Relaxed crystal structures

ZnMo3S4 (P1), relaxed in r2SCAN:
{"group": "P1", "cell": {"a": 6.587, "b": 6.653, "c": 6.607, "alpha": 95.3, "beta": 96.4, "gamma": 95.88}, "sites": [["Mo", "1a", 0.224, 0.405, 0.538], ["Mo", "1a", 0.4032, 0.5405, 0.2342], ["Mo", "1a", 0.5347, 0.227, 0.4065], ["Mo", "1a", 0.7604, 0.5919, 0.4629], ["Mo", "1a", 0.5823, 0.4481, 0.7685], ["Mo", "1a", 0.4516, 0.7644, 0.5935], ["S", "1a", 0.3697, 0.1225, 0.7165], ["S", "1a", 0.1195, 0.7138, 0.3836], ["S", "1a", 0.7059, 0.3735, 0.1301], ["S", "1a", 0.6158, 0.8656, 0.2933], ["S", "1a", 0.8606, 0.2808, 0.6288], ["S", "1a", 0.2792, 0.6177, 0.8672], ["S", "1a", 0.1965, 0.2045, 0.2006], ["S", "1a", 0.8005, 0.8007, 0.7966], ["Zn", "1a", 0.0523, 0.0952, 0.862], ["Zn", "1a", 0.9744, 0.6198, 0.0423]]}

HgW2S4 (P-3m1), relaxed in r2SCAN:
{"group": "P-3m1", "cell": {"a": 3.188, "c": 16.105}, "sites": [["Hg", "1a", 0, 0, 0], ["W", "2d", "1/3", "2/3", 0.2973], ["S", "2d", "2/3", "1/3", 0.2006], ["S", "2d", "2/3", "1/3", 0.3941]]}

Hg3W8S16 (P-3m1), relaxed in r2SCAN:
{"group": "P-3m1", "cell": {"a": 6.354, "c": 16.385}, "sites": [["Hg", "1a", 0, 0, 0], ["Hg", "2d", "1/3", "2/3", 0.992], ["W", "6i", 0.1666, 0.8334, 0.3004], ["W", "2d", "2/3", "1/3", 0.3004], ["S", "6i", 0.8333, 0.1667, 0.2051], ["S", "2d", "1/3", "2/3", 0.2054], ["S", "6i", 0.8333, 0.1667, 0.3957], ["S", "2d", "1/3", "2/3", 0.3957]]}
